Relaxed structures: amorphous SiO2/HfO2 with an oxide layer of 50% Bi and 50% Ce

Each slab has the added oxide between SiO2 below and HfO2 above. Learned potentials melted, quenched and relaxed it. DFT then relaxed only its middle, for up to 12 steps.

A slab (Bi4Ce4Hf24O110Si24), relaxed in r2SCAN:
166
Lattice="10.5 0 0 0 10.5 0 0 0 30" pbc="T T F"
O 4.412 6.795 5.472
O 7.144 5.593 5.573
O 6.762 8.245 5.611
O 9.366 8.758 5.62
O 7.743 0.365 5.805
O 1.712 7.989 5.802
O 1.966 5.513 6.008
Si 6.051 6.814 5.987
O 9.973 4.476 6.054
Si 2.872 6.86 6.192
Si 7.913 9.271 6.2
O 7.751 3.126 6.35
Si 8.308 4.665 6.376
Si 0.274 8.526 6.44
O 5.55 1.588 6.481
Si 7.18 1.645 6.681
Si 0.908 4.649 6.913
O 0.64 10.018 6.931
O 3.124 0.401 7.032
O 1.903 3.441 7.436
Si 4.538 0.977 7.599
O 5.881 6.712 7.598
O 10.245 7.582 7.639
O 8.402 5.485 7.774
O 3.268 7.054 7.77
O 7.734 9.245 7.849
Si 1.796 0.036 7.902
O 4.245 4.676 7.974
O 7.498 1.3 8.259
O 0.429 5.288 8.346
Si 3.195 3.532 8.448
Si 4.544 6.226 8.356
Si 9.655 6.299 8.424
O 5.365 10.351 8.449
O 4.045 2.17 8.557
O 1.057 1.199 8.796
Si 6.973 10.341 8.807
O 2.264 9.379 8.947
O 4.457 7.216 9.714
O 2.767 4.162 9.863
Si 3.015 8.125 9.883
O 9.301 6.599 9.972
Si 0.602 0.883 10.334
O 2.035 6.857 10.278
O 7.338 10.034 10.301
O 10.119 10.04 10.461
Si 2.327 5.327 10.912
O 2.033 0.844 11.082
O 10.227 1.967 11.155
O 3.253 9.073 11.238
Si 8.659 9.792 11.202
O 1.073 4.664 11.637
Si 9.229 6.808 11.6
O 8.526 8.301 11.775
Si 3.168 0.069 11.897
O 3.585 5.543 11.932
O 4.529 0.889 12.102
O 0.189 7.054 12.288
O 8.454 0.411 12.361
O 8.43 5.705 12.459
Si 9.563 1.569 12.614
O 6.427 2.544 13.167
O 9.174 2.965 13.279
Si 4.051 6.158 13.359
O 2.482 10.415 13.423
Si 5.428 1.313 13.453
O 3.82 7.758 13.476
Ce 1.513 8.092 13.534
O 0.095 0.756 13.574
Bi 0.55 4.242 13.618
O 5.5 5.656 13.808
O 1.844 2.598 14.001
Ce 7.342 4.364 13.994
O 5.984 10.374 14.042
Si 1.525 1.057 14.303
O 2.773 5.67 14.353
O 10.395 8.586 14.611
O 4.428 1.752 14.667
Bi 7.75 8.582 14.696
Bi 4.396 9.588 15.372
O 7.987 6.533 15.51
O 0.714 5.603 15.739
O 1.548 0.506 15.823
O 2.177 7.796 15.814
O 6.126 3.963 15.949
O 8.802 3.968 15.901
Si 2.236 6.162 15.865
O 6.01 8.384 15.986
O 8.565 9.73 16.293
Hf 4.923 2.327 16.544
O 6.947 1.553 16.633
Bi 5.795 6.166 16.742
Hf 9.474 5.745 16.814
Ce 0.275 9.219 16.783
O 3.107 5.499 17.015
O 4.23 0.466 17.108
O 3.177 2.866 17.342
Hf 7.658 3.291 17.479
O 10.208 7.446 17.564
Hf 7.79 0.184 17.908
O 7.668 5.357 17.968
Hf 2.574 1.069 18.265
O 10.453 4.805 18.342
O 5.816 3.001 18.414
Hf 2.094 4.289 18.526
O 6.331 9.717 18.629
O 1.453 9.918 18.586
O 8.662 2.071 18.72
O 1.13 2.472 18.781
O 5.507 6.362 18.839
O 9.365 9.87 18.803
O 1.939 6.192 19.307
O 3.786 1.086 19.786
O 3.553 4.13 19.865
O 8.818 7.224 19.934
O 3.657 8.588 19.877
Hf 7.266 6.032 20.017
Hf 10.09 2.888 20.177
Hf 10.45 6.117 20.151
Hf 0.163 9.679 20.209
Hf 5.042 2.771 20.267
Ce 3.827 6.575 20.279
Hf 5.231 9.722 20.253
O 8.835 4.595 20.364
O 0.507 1.03 20.787
O 6.148 1.042 20.801
O 0.918 4.311 20.75
O 6.129 4.462 20.817
O 0.862 7.916 20.811
O 6.126 7.88 20.816
O 4.875 2.707 22.418
O 10.129 2.705 22.394
O 4.875 6.206 22.417
O 10.128 6.204 22.394
O 4.874 9.705 22.418
O 10.128 9.705 22.394
O 2.157 2.699 22.603
O 7.402 2.708 22.602
O 2.156 6.201 22.601
O 7.402 6.205 22.602
O 2.157 9.701 22.604
O 7.4 9.706 22.604
Hf 1.043 0.95 22.882
Hf 6.287 0.957 22.899
Hf 1.043 4.45 22.879
Hf 6.287 4.456 22.9
Hf 1.042 7.951 22.879
Hf 6.287 7.955 22.899
Hf 3.622 2.699 24.001
Hf 8.879 2.705 23.982
Hf 3.621 6.2 23.999
Hf 8.879 6.204 23.982
Hf 3.623 9.7 24.001
Hf 8.878 9.704 23.982
O 10.17 0.955 24.35
O 10.173 4.452 24.35
O 10.172 7.955 24.349
O 2.474 0.95 24.422
O 4.918 0.954 24.374
O 7.731 0.958 24.417
O 2.475 4.45 24.417
O 4.918 4.454 24.375
O 7.733 4.457 24.418
O 2.474 7.949 24.417
O 4.918 7.951 24.374
O 7.733 7.955 24.416

A slab (Bi4Ce4Hf24O110Si24), relaxed in r2SCAN:
166
Lattice="10.5 0 0 0 10.5 0 0 0 30" pbc="T T F"
O 4.008 6.889 5.44
O 0.987 2.714 5.578
O 1.86 5.415 5.566
O 1.375 8.033 5.624
O 0.278 0.039 5.77
O 5.607 4.732 5.81
O 6.736 7.254 5.825
Si 2.464 6.873 6.037
O 9.162 8.438 5.978
Si 5.41 6.345 6.134
O 5.872 1.86 6.161
Si 0.933 4.253 6.199
O 9.908 4.815 6.305
Si 0.179 8.973 6.277
Si 1.073 1.298 6.429
O 6.916 9.828 6.423
Si 6.163 3.413 6.627
O 7.766 3.491 6.646
Si 7.649 8.38 6.615
O 2.594 0.757 6.651
Si 6.219 0.589 7.158
Si 8.824 4.387 7.446
O 1.383 4.031 7.729
O 5.21 6.527 7.733
O 2.664 7.051 7.657
O 4.829 0.07 7.854
O 0.377 8.959 7.875
O 0.527 1.597 7.959
Si 3.307 0.58 8.106
O 5.564 3.476 8.128
O 8.032 5.595 8.125
O 7.77 8.082 8.226
O 7.292 1.156 8.27
Si 3.836 6.4 8.584
O 3.392 2.081 8.728
Si 0.557 3.048 8.708
O 9.531 3.603 8.686
O 3.46 4.846 8.706
Si 4.21 3.451 8.992
O 2.446 10.055 9.068
Si 7.89 6.807 9.166
Si 0.992 9.353 9.338
Si 6.9 0.324 9.755
O 4.101 7.383 9.849
O 6.11 9.358 9.822
O 0.255 0.066 10.122
O 6.572 6.713 10.069
O 9.109 7.098 10.138
O 1.079 3.017 10.23
O 0.973 8.036 10.345
Si 5.547 7.939 10.392
O 8.277 0.07 10.56
O 5.95 1.284 10.611
O 4.538 3.618 10.587
O 0.418 5.316 10.579
O 9.355 2.449 10.905
Si 10.489 6.839 10.918
Si 9.636 0.858 10.984
Si 10.291 3.868 11.213
O 8.926 4.567 11.984
O 5.479 7.974 12.002
Si 5.579 1.232 12.214
Si 4.798 3.909 12.172
O 3.975 0.938 12.341
Ce 2.155 1.995 12.419
O 10.048 0.647 12.533
O 10.131 6.835 12.542
O 0.587 3.543 12.63
O 5.326 5.382 12.558
O 5.856 2.781 12.703
O 3.38 3.638 12.908
O 7.6 6.692 12.944
O 6.429 0.161 13.024
Si 5.973 6.797 13.01
Si 8.935 5.784 13.068
Bi 8.284 9.714 13.365
Ce 9.642 2.628 14.168
O 1.241 1.786 14.388
O 8.991 5.053 14.539
O 5.632 7.285 14.49
O 8.482 0.897 14.646
O 8.104 9.006 15.367
O 9.043 2.829 16.138
Hf 6.576 7.94 16.145
Bi 1.991 1.383 16.435
Bi 3.539 5.41 16.506
Hf 8.178 4.66 16.613
O 2.014 6.728 16.587
O 7.834 6.598 16.764
O 0.237 0.231 16.853
Ce 8.42 0.376 16.875
O 6.411 3.955 16.934
O 1.358 3.305 16.958
O 5.007 6.871 17.039
O 6.345 9.687 17.201
Bi 0.419 6.907 17.903
O 9.164 4.502 18.388
O 9.104 9.35 18.502
O 7.034 1.363 18.574
O 1.703 1.452 18.717
O 3.922 5.104 18.657
O 4.399 1.392 18.772
O 9.625 1.61 18.793
O 1.334 8.592 18.8
Hf 0.485 3.274 18.852
Ce 5.664 3.293 18.914
O 1.174 5.22 18.939
O 4.174 8.655 18.925
Hf 5.281 6.851 19.058
Hf 5.647 10.2 19.13
Hf 0.406 10.381 19.067
O 6.665 5.425 19.407
O 6.691 8.197 19.402
Hf 3.068 1.535 20.341
Hf 8.274 1.549 20.318
Hf 8.392 4.933 20.299
Hf 8.363 8.707 20.313
O 1.849 3.279 20.395
Hf 2.708 5.168 20.408
Hf 2.799 8.571 20.406
O 7.168 3.214 20.498
O 9.179 6.825 20.598
O 1.819 10.353 20.602
O 7.106 10.367 20.587
O 9.692 3.349 20.747
O 4.362 3.275 20.757
O 4.329 6.723 20.807
O 1.807 6.881 20.762
O 4.379 10.349 20.842
O 9.682 10.331 20.794
O 8.473 5.066 22.449
O 8.469 8.575 22.449
O 3.219 1.561 22.463
O 8.469 1.564 22.452
O 3.219 5.06 22.464
O 3.215 8.568 22.464
O 5.747 5.065 22.65
O 0.501 1.565 22.655
O 5.747 1.562 22.657
O 0.501 5.062 22.651
O 0.498 8.567 22.657
O 5.745 8.565 22.651
Hf 4.633 3.313 22.944
Hf 9.886 3.313 22.934
Hf 4.632 6.814 22.944
Hf 9.888 6.814 22.933
Hf 4.63 10.314 22.947
Hf 9.884 10.317 22.937
Hf 1.97 1.562 24.049
Hf 7.224 1.563 24.04
Hf 1.969 5.06 24.047
Hf 7.223 5.065 24.034
Hf 7.222 8.565 24.036
Hf 1.968 8.564 24.05
O 3.267 3.31 24.42
O 8.517 3.316 24.405
O 3.267 6.812 24.42
O 8.52 6.817 24.402
O 3.266 10.313 24.425
O 8.518 10.317 24.412
O 0.822 3.314 24.471
O 6.077 3.318 24.465
O 0.825 6.811 24.465
O 6.079 6.816 24.464
O 0.823 10.315 24.471
O 6.077 10.312 24.469

A slab (Bi4Ce4Hf24O110Si24), relaxed in r2SCAN:
166
Lattice="10.5 0 0 0 10.5 0 0 0 29" pbc="T T F"
O 7.545 0.778 5.012
O 10.329 0.141 5.128
O 1.851 8.677 5.24
O 4.796 1.503 5.356
O 2.276 0.732 5.506
O 6.737 3.185 5.524
O 2.401 5.958 5.458
Si 8.825 0.057 5.74
O 4.416 7.71 5.741
O 8.548 8.969 5.735
Si 6.364 1.635 5.769
Si 1.202 10.078 5.833
O 6.147 5.694 5.936
Si 2.773 7.508 5.893
O 2.776 3.269 6.016
Si 3.366 1.736 6.123
Si 2.027 4.667 6.426
O 0.393 4.509 6.472
Si 6.69 4.343 6.636
O 9.346 6.672 6.676
Si 5.548 6.995 6.697
Si 8.456 7.984 7.001
O 8.212 4.478 7.179
O 6.854 7.806 7.209
O 8.913 0.657 7.272
Si 9.656 5.201 7.287
O 6.475 1.238 7.351
O 0.888 9.844 7.424
O 2.497 7.604 7.493
O 3.584 1.217 7.638
O 5.593 3.934 7.779
O 2.55 5.073 7.914
O 4.798 6.534 8.058
Si 7.773 1.135 8.335
O 9.142 8.653 8.306
Si 3.217 6.475 8.404
Si 0.05 9.358 8.726
O 10.115 5.268 8.835
O 8.505 2.433 8.934
Si 3.6 1.271 9.226
O 7.414 0.12 9.521
Si 5.486 3.729 9.452
O 4.684 2.381 9.631
O 0.876 8.35 9.677
O 4.198 10.357 9.778
O 10.05 10.497 9.847
O 2.171 1.626 9.882
O 2.91 6.8 9.944
O 4.696 4.861 10.31
O 6.862 3.594 10.361
Si 9.72 5.503 10.39
Si 8.329 2.927 10.47
Si 8.575 0.021 10.663
O 8.498 6.439 10.682
Si 1.598 7.334 10.718
O 9.473 3.959 10.936
O 0.566 6.118 11.116
Bi 6.557 7.501 11.159
O 8.681 1.548 11.34
Si 4.492 10.245 11.379
O 8.279 9.308 11.606
Ce 0.956 1.445 11.655
O 5.476 0.958 11.806
O 5.013 8.849 11.898
O 2.98 0.023 12.012
Si 4.362 4.851 11.952
O 2.011 8.041 12.097
O 2.825 5.055 12.315
O 4.806 3.416 12.591
O 5.276 6.069 12.55
O 0.851 2.858 12.956
Si 2.191 9.416 12.976
O 0.739 10.155 12.987
Si 5.412 1.981 13.061
O 7.262 7.522 13.137
Bi 9.365 7.848 13.254
O 6.898 2.248 13.609
Ce 1.215 4.979 13.802
O 9.257 5.617 13.815
O 4.436 1.332 14.18
O 3.063 9.241 14.29
Hf 5.724 6.995 14.451
O 1.361 6.839 14.769
O 8.993 8.642 15.12
Bi 8.06 1.64 15.211
Si 8.534 5.247 15.243
O 2.212 4.051 15.364
O 4.242 6.079 15.409
O 5.468 8.67 15.427
O 8.509 3.653 15.46
O 7.029 5.899 15.513
Hf 4.339 10.317 15.62
Bi 4.119 3.375 15.813
O 6.249 0.996 16.229
O 9.489 6.004 16.31
Ce 2.699 7.268 16.449
O 3.513 1.497 16.696
O 2.833 9.422 16.782
Hf 9.666 8.3 16.922
O 0.203 9.884 17.313
O 0.791 7.165 17.638
O 4.759 4.247 17.825
O 8.277 1.838 17.952
O 8.091 9.706 17.966
O 4.823 10.114 18.041
O 0.979 4.23 18.059
O 8.092 4.646 18.145
Hf 2.668 0.387 18.232
Hf 6.564 0.637 18.218
Hf 10.07 5.552 18.24
Ce 6.22 5.897 18.151
O 4.25 7.243 18.239
O 1.054 1.527 18.363
O 8.796 7.265 18.533
Hf 9.789 0.642 18.607
O 3.163 2.016 19.474
O 6.236 2.174 19.459
Hf 8.093 3.291 19.627
Hf 4.649 8.706 19.571
Hf 1.241 3.152 19.661
Hf 4.506 3.435 19.709
O 6.352 7.417 19.668
Hf 8.023 8.613 19.759
O 2.964 9.764 19.934
O 9.803 2.216 19.971
O 6.286 4.672 20.078
O 9.805 4.757 20.115
O 6.399 9.933 20.056
O 9.621 9.876 20.126
O 2.839 4.505 20.166
O 1.079 3.448 21.784
O 4.581 3.448 21.782
O 8.083 3.45 21.78
O 1.072 8.699 21.777
O 4.582 8.698 21.777
O 8.092 8.7 21.777
O 1.08 0.726 21.971
O 4.581 0.723 21.973
O 8.083 0.726 21.968
O 1.078 5.974 21.973
O 4.579 5.973 21.974
O 8.08 5.976 21.969
Hf 2.827 4.858 22.267
Hf 6.33 4.859 22.264
Hf 9.828 4.857 22.264
Hf 2.828 10.112 22.26
Hf 6.333 10.111 22.258
Hf 9.831 10.107 22.262
Hf 1.08 2.192 23.366
Hf 4.581 2.195 23.363
Hf 8.083 2.193 23.362
Hf 1.077 7.446 23.361
Hf 4.58 7.445 23.36
Hf 8.082 7.445 23.36
O 2.83 3.488 23.739
O 6.332 3.487 23.735
O 9.826 3.485 23.738
O 2.826 8.738 23.728
O 6.333 8.738 23.728
O 9.831 8.737 23.74
O 2.83 1.046 23.788
O 6.332 1.046 23.787
O 9.83 1.042 23.789
O 2.829 6.299 23.789
O 6.33 6.297 23.787
O 9.827 6.294 23.789

A slab (Bi4Ce4Hf24O110Si24), relaxed in r2SCAN:
166
Lattice="10.5 0 0 0 10.5 0 0 0 30" pbc="T T F"
O 3.939 5.173 5.495
O 6.318 6.711 5.472
O 1.421 1.264 5.726
O 8.316 8.392 5.65
O 9.181 1.003 5.792
O 1.202 4.577 5.79
O 3.978 0.631 5.926
O 0.269 9.429 5.926
O 8.992 4.563 5.988
O 10.44 6.802 5.998
O 5.67 9.144 5.958
O 6.534 1.057 6.15
Si 5.37 5.598 6.163
Si 6.825 8.054 6.233
Si 0.126 0.5 6.309
O 6.305 4.277 6.32
Si 2.709 4.539 6.382
Si 9.786 8.22 6.356
Si 10.389 5.257 6.471
Si 5.329 0.082 6.601
Si 2.78 1.459 6.595
O 3.137 3.019 6.679
Si 7.97 1.132 6.873
Si 7.769 4.099 6.978
O 8.038 2.604 7.508
O 4.993 6.322 7.564
O 2.613 5.385 7.766
O 0.086 0.824 7.921
O 7.034 8.044 7.862
O 9.595 8.329 7.972
O 8.042 10.459 7.985
O 2.591 0.856 8.096
O 10.423 5.112 8.105
O 5.168 0.045 8.224
O 7.86 4.992 8.328
Si 3.793 6.082 8.607
Si 8.206 8.943 8.551
Si 1.27 0.757 9.023
O 3.215 7.575 9.002
Si 9.235 4.966 9.197
O 1.319 9.694 9.503
O 4.16 5.164 9.848
Si 5.116 10.358 9.823
O 9.483 3.499 9.884
Si 2.546 8.711 9.938
O 1.095 1.873 10.144
O 8.727 9.124 10.094
O 6.182 9.209 10.275
O 3.682 9.813 10.322
O 8.865 5.98 10.421
O 5.47 1.207 10.679
Si 10.223 2.438 10.845
O 9.312 1.091 11.107
O 6.422 4.941 11.093
O 1.944 7.916 11.209
Si 4.811 4.903 11.299
Si 9.117 10.003 11.399
Si 7.695 5.815 11.584
O 4.391 3.39 11.784
Si 6.572 8.831 11.826
O 7.111 7.316 11.926
Si 5.169 1.986 12.083
O 0.155 3.162 12.209
O 10.445 9.441 12.18
O 4.262 5.998 12.334
O 7.793 9.794 12.347
Si 1.284 8.558 12.533
O 5.211 9.123 12.664
O 4.059 1.062 12.918
O 8.325 5.157 12.909
O 6.407 2.28 13.073
O 2.514 9.448 13.188
Si 4.05 9.981 13.411
O 0.915 7.395 13.58
Bi 9.799 2.972 14.075
Bi 9.402 6.757 14.195
Hf 3.748 6.107 14.252
O 2.212 4.788 14.402
O 1.061 2.022 14.656
O 4.737 4.463 14.737
Ce 2.938 2.853 14.783
Bi 6.53 3.33 14.967
O 10.1 4.883 15.017
O 4.344 9.918 14.977
O 5.21 7.155 15.126
O 5.048 2.067 15.719
O 2.831 6.811 16.103
O 9.913 0.072 16.174
O 10.115 7.287 16.159
Bi 1.264 9.578 16.176
Hf 4.976 0.278 16.64
Ce 1.194 5.668 16.662
O 6.817 10.058 16.742
O 2.433 3.652 16.767
O 7.129 6.137 16.787
O 2.835 0.516 16.884
O 7.82 2.281 17.06
Ce 5.219 6.995 17.16
Hf 8.523 0.262 17.502
Ce 8.65 7.097 17.993
O 1.494 9.25 18.267
O 4.538 9.293 18.275
O 4.622 1.659 18.442
O 9.428 4.949 18.36
O 4.171 5.309 18.37
Hf 3.314 3.299 18.496
O 0.448 6.838 18.47
O 9.283 9.115 18.521
O 9.668 1.584 18.668
Hf 8.531 3.225 18.684
O 6.663 7.712 18.864
Hf 2.934 0.048 18.969
O 2.034 1.904 19.157
O 1.841 4.557 19.29
O 6.823 0.169 19.71
O 6.968 3.21 19.807
Hf 0.34 8.711 19.998
Hf 5.684 8.97 20.046
Hf 0.21 5.47 20.08
Hf 5.741 1.754 20.181
Hf 3.388 5.683 20.214
Hf 0.373 1.499 20.267
O 9.863 3.486 20.527
O 4.098 3.591 20.517
O 1.766 6.863 20.536
O 1.633 10.302 20.475
O 4.339 0.069 20.606
O 9.518 7.101 20.577
O 4.465 7.295 20.567
O 9.687 10.443 20.698
O 0.337 1.815 22.267
O 5.588 1.816 22.269
O 0.338 5.325 22.265
O 5.588 5.321 22.269
O 0.339 8.822 22.266
O 5.588 8.822 22.268
O 3.06 1.825 22.462
O 8.31 1.826 22.462
O 3.061 5.325 22.463
O 8.309 5.325 22.461
O 3.06 8.824 22.462
O 8.312 8.823 22.462
Hf 9.426 0.075 22.75
Hf 9.426 7.075 22.75
Hf 4.176 0.075 22.752
Hf 4.175 3.575 22.755
Hf 9.424 3.576 22.752
Hf 4.176 7.076 22.752
Hf 1.59 1.822 23.851
Hf 6.84 1.822 23.853
Hf 1.589 5.324 23.851
Hf 6.84 5.324 23.853
Hf 1.59 8.823 23.851
Hf 6.842 8.823 23.852
O 0.296 0.074 24.223
O 5.548 0.075 24.224
O 0.297 3.576 24.221
O 5.547 3.574 24.226
O 0.296 7.076 24.223
O 5.547 7.078 24.225
O 2.737 0.074 24.275
O 7.989 0.074 24.275
O 2.738 3.574 24.279
O 7.988 3.576 24.279
O 2.738 7.074 24.276
O 7.989 7.072 24.277

A slab (Bi4Ce4Hf24O110Si24), relaxed in r2SCAN:
166
Lattice="10.5 0 0 0 10.5 0 0 0 30" pbc="T T F"
O 1.486 5.811 5.315
O 1.448 0.438 5.608
O 2.027 2.975 5.571
O 0.643 8.482 5.671
O 9.312 0.175 5.989
O 3.98 1.221 5.986
Si 1.259 4.335 6.028
O 10.128 4.132 6.067
O 6.756 0.891 6.151
Si 1.515 7.2 6.224
O 5.111 9.277 6.232
Si 0.287 9.986 6.23
Si 2.407 1.551 6.304
O 3.102 7.544 6.437
Si 5.26 0.381 6.557
Si 8.188 0.898 6.963
Si 4.492 8.036 7.115
O 7.865 5.227 7.244
O 8.543 2.497 7.29
Si 9.067 4.085 7.323
O 5.612 6.841 7.311
O 1.867 4.511 7.531
O 0.76 6.857 7.63
O 2.063 1.444 7.935
O 0.387 9.993 7.854
Si 6.961 6.324 8.11
O 5.217 0.581 8.157
O 8.077 10.421 8.309
Si 0.943 5.465 8.451
O 7.754 7.709 8.542
O 10.018 4.666 8.574
O 4.125 8.691 8.572
Si 0.948 0.635 8.855
O 10.144 1.544 9.171
Si 7.752 9.16 9.287
Si 4.861 9.972 9.265
O 6.703 5.41 9.457
O 1.623 5.953 9.856
O 6.263 9.448 9.897
O 8.229 3.15 10.049
O 1.416 0.24 10.317
Si 9.438 2.136 10.514
O 8.775 9.021 10.52
O 4.006 10.487 10.528
Si 7.53 4.534 10.566
O 2.277 8.497 10.911
O 0.139 3.043 11.112
Si 1.718 6.992 11.109
O 8.641 5.519 11.206
Si 2.593 10.059 11.17
O 9.007 1.023 11.614
O 6.51 4.013 11.695
O 0.191 7.149 11.668
O 2.366 3.92 12.124
Si 9.639 6.055 12.348
O 2.663 6.481 12.282
Si 0.833 3.512 12.46
Ce 9.517 9.456 12.452
O 2.492 0.176 12.653
O 10.463 4.801 12.984
Si 3.022 5.106 13.045
O 4.617 5.089 13.066
Si 5.918 4.168 13.18
Bi 6.441 0.665 13.406
O 8.927 7.013 13.417
O 0.909 2.321 13.56
O 5.569 2.721 13.842
Si 1.593 0.842 13.888
O 8.114 9.689 13.96
O 0.363 10.302 14.071
O 6.994 4.799 14.22
O 2.352 5.003 14.486
O 5.377 9.999 14.839
O 7.525 1.462 15.015
O 6.103 7.299 15.023
O 2.542 1.212 15.133
Bi 7.981 6.308 15.39
Si 5.805 8.701 15.755
Bi 8.66 0.063 16.083
Ce 6.416 3.291 16.111
Ce 2.157 3.515 16.08
O 4.393 4.171 16.092
O 8.697 4.175 16.07
O 4.517 8.39 16.702
O 7.107 9.128 16.72
Bi 3.944 0.412 16.901
O 0.232 2.719 16.975
O 6.574 5.37 17.146
Ce 4.36 6.112 17.137
O 2.142 5.366 17.225
O 5.632 1.695 17.267
Si 9.293 3.329 17.297
O 8.223 2.077 17.488
O 2.859 2.146 17.681
O 9.077 4.15 18.72
O 3.94 4.638 18.879
O 5.808 7.027 18.936
O 8.3 10.371 18.919
O 0.577 10.462 18.948
O 0.644 7.141 19.002
O 8.362 7.121 18.986
O 3.17 7.239 19.018
O 5.754 10.345 18.969
O 3.096 10.376 19.007
Hf 6.925 1.542 19.142
O 6.385 3.534 19.163
Hf 7.149 5.404 19.247
Hf 1.751 1.644 19.327
Hf 1.915 5.464 19.304
Hf 7.024 8.739 19.299
O 1.172 3.59 19.352
Hf 1.721 8.793 19.487
Hf 9.605 0.07 20.49
Hf 4.684 3.7 20.505
Hf 9.704 7.075 20.527
O 5.488 1.751 20.63
Hf 9.928 3.679 20.579
Hf 4.489 7.03 20.583
Hf 4.445 10.495 20.564
O 0.226 1.769 20.739
O 8.228 1.793 20.791
O 0.408 5.431 20.83
O 5.597 8.748 20.829
O 3.016 1.803 20.881
O 8.386 5.292 20.943
O 5.751 5.381 20.851
O 0.29 8.839 20.888
O 3.105 5.369 21.04
O 3.031 8.809 21.042
O 8.254 8.814 20.967
O 9.432 0.083 22.638
O 4.189 3.575 22.648
O 9.434 3.58 22.642
O 9.436 7.077 22.643
O 4.185 0.073 22.65
O 4.189 7.068 22.653
O 1.658 0.068 22.834
O 6.904 0.083 22.842
O 1.658 3.568 22.836
O 6.907 3.585 22.847
O 1.662 7.067 22.841
O 6.907 7.08 22.845
Hf 2.774 1.82 23.127
Hf 8.02 1.832 23.127
Hf 2.776 5.316 23.131
Hf 8.022 5.332 23.131
Hf 2.775 8.819 23.132
Hf 8.019 8.832 23.125
Hf 0.185 0.07 24.222
Hf 5.436 0.078 24.236
Hf 0.186 3.568 24.225
Hf 5.435 3.578 24.238
Hf 0.187 7.069 24.227
Hf 5.438 7.075 24.24
O 1.334 1.817 24.649
O 4.142 1.827 24.605
O 9.392 1.828 24.598
O 1.331 5.315 24.65
O 4.139 5.32 24.613
O 9.39 5.326 24.604
O 1.33 8.818 24.649
O 4.139 8.825 24.611
O 9.389 8.832 24.596
O 6.585 1.829 24.658
O 6.584 5.332 24.663
O 6.582 8.829 24.655
